Relaxed point defects in W3Mo (Fm-3m)

Each is one defect in a periodic cell, named by the atoms that it adds and removes. Nearby atoms may have rearranged, and its site needn't be the most stable one. Unless it was free, the lattice is the bulk crystal's, which may come from another functional.

Ti in place of one W atom (Mo16TiW47), relaxed in r2SCAN:
64
Lattice="-6.3288 6.3288 -6.3288 6.3288 6.3288 -6.3288 6.3288 -6.3288 -6.3288" pbc="T T T"
W 4.749 4.748 -17.404
W 6.333 3.166 -15.821
W 3.167 6.331 -15.821
W 1.585 1.584 -14.228
W 4.751 1.586 -14.239
W 7.914 1.584 -14.238
W 1.587 4.75 -14.239
W 4.752 4.75 -14.24
W 1.586 7.913 -14.238
W 6.334 0.002 -12.656
Mo 9.494 0.002 -12.657
Mo 0.003 3.168 -12.658
W 3.176 3.175 -12.664
Mo 6.336 3.167 -12.657
W 0.004 6.332 -12.656
Mo 3.169 6.334 -12.656
Mo 0.003 9.492 -12.657
W 1.585 -1.569 -11.074
W 4.751 -1.581 -11.073
W 7.914 -1.58 -11.074
W -1.567 1.584 -11.074
Ti 1.586 1.584 -11.074
W 4.74 1.584 -11.074
W 7.916 1.585 -11.074
W -1.58 4.75 -11.073
W 1.585 4.738 -11.074
W 4.751 4.749 -11.075
W -1.578 7.913 -11.074
W 1.587 7.914 -11.074
W 6.333 -3.162 -9.493
Mo 0.003 0.001 -9.491
W 3.177 -0.006 -9.483
Mo 6.336 0.002 -9.492
Mo -3.163 3.167 -9.491
W -0.004 3.175 -9.483
Mo 3.17 3.168 -9.491
W 6.334 3.166 -9.492
W -3.161 6.331 -9.493
Mo 0.004 6.334 -9.491
W 3.168 6.332 -9.492
Mo -3.16 9.496 -9.495
W 4.749 -4.745 -7.911
W 1.588 -1.581 -7.909
W 4.752 -1.581 -7.908
W -1.58 1.586 -7.909
W 1.586 1.584 -7.92
W 4.751 1.583 -7.909
W -4.744 4.748 -7.911
W 1.585 4.75 -7.909
W 4.749 4.747 -7.911
W -1.579 4.751 -7.908
W 3.167 -3.162 -6.327
W 0.004 0.002 -6.326
Mo 3.169 0.002 -6.324
W -3.161 3.166 -6.327
Mo 0.004 3.167 -6.324
W 3.168 3.166 -6.326
Mo -3.159 6.33 -6.329
W 6.325 6.323 -6.335
W 1.586 -1.58 -4.746
W -1.578 1.584 -4.745
W 1.587 1.585 -4.745
Mo 0.003 0.002 -3.166
Mo -3.16 3.164 -3.163

Ti in place of one Mo atom (Mo15TiW48), relaxed in r2SCAN:
64
Lattice="-6.3288 6.3288 -6.3288 6.3288 6.3288 -6.3288 6.3288 -6.3288 -6.3288" pbc="T T T"
W 4.751 4.749 -17.401
Mo 3.168 3.167 -15.821
W 6.333 3.167 -15.821
W 3.168 6.331 -15.821
W 1.586 1.584 -14.24
W 4.751 1.584 -14.24
W 7.915 1.586 -14.238
W 1.586 4.749 -14.24
W 4.751 4.749 -14.24
W 1.588 7.913 -14.238
W 0.004 0.002 -12.656
W 6.333 0.002 -12.656
Mo 9.497 0.004 -12.654
Mo 6.335 3.167 -12.658
W 0.004 6.331 -12.656
Mo 3.168 6.333 -12.658
Mo 0.006 9.495 -12.654
W 3.168 3.167 -12.645
W 1.586 -1.581 -11.074
W 4.751 -1.581 -11.074
W 7.915 -1.58 -11.073
W -1.58 1.584 -11.074
W 1.581 1.579 -11.079
W 4.756 1.579 -11.079
W 7.916 1.584 -11.074
W -1.58 4.749 -11.074
W 1.581 4.754 -11.079
W 4.756 4.754 -11.079
W -1.578 7.913 -11.073
W 1.586 7.915 -11.074
Mo 3.168 -3.162 -9.492
W 6.333 -3.162 -9.492
Mo 0.002 0 -9.492
W 3.168 0.013 -9.492
Mo 6.335 0 -9.492
Mo -3.161 3.167 -9.492
W 0.015 3.167 -9.492
Ti 3.168 3.167 -9.492
W 6.322 3.167 -9.492
W -3.16 6.331 -9.492
Mo 0.002 6.333 -9.492
W 3.168 6.32 -9.492
W 4.751 -4.743 -7.909
W 1.586 -1.581 -7.909
W 4.751 -1.581 -7.909
W -1.58 1.584 -7.909
W 1.581 1.579 -7.904
W 4.756 1.579 -7.904
W -4.741 4.749 -7.909
W -1.58 4.749 -7.909
W 1.581 4.754 -7.904
W 4.756 4.754 -7.904
W 3.168 -3.162 -6.327
Mo 6.331 -3.162 -6.33
W 0.004 0.002 -6.327
Mo 3.168 0 -6.325
W -3.161 3.167 -6.327
Mo 0.002 3.167 -6.325
W 3.168 3.167 -6.339
Mo -3.16 6.329 -6.33
W 1.588 -1.58 -4.746
W -1.578 1.586 -4.746
W 1.586 1.584 -4.744
Mo 0.006 0.004 -3.163
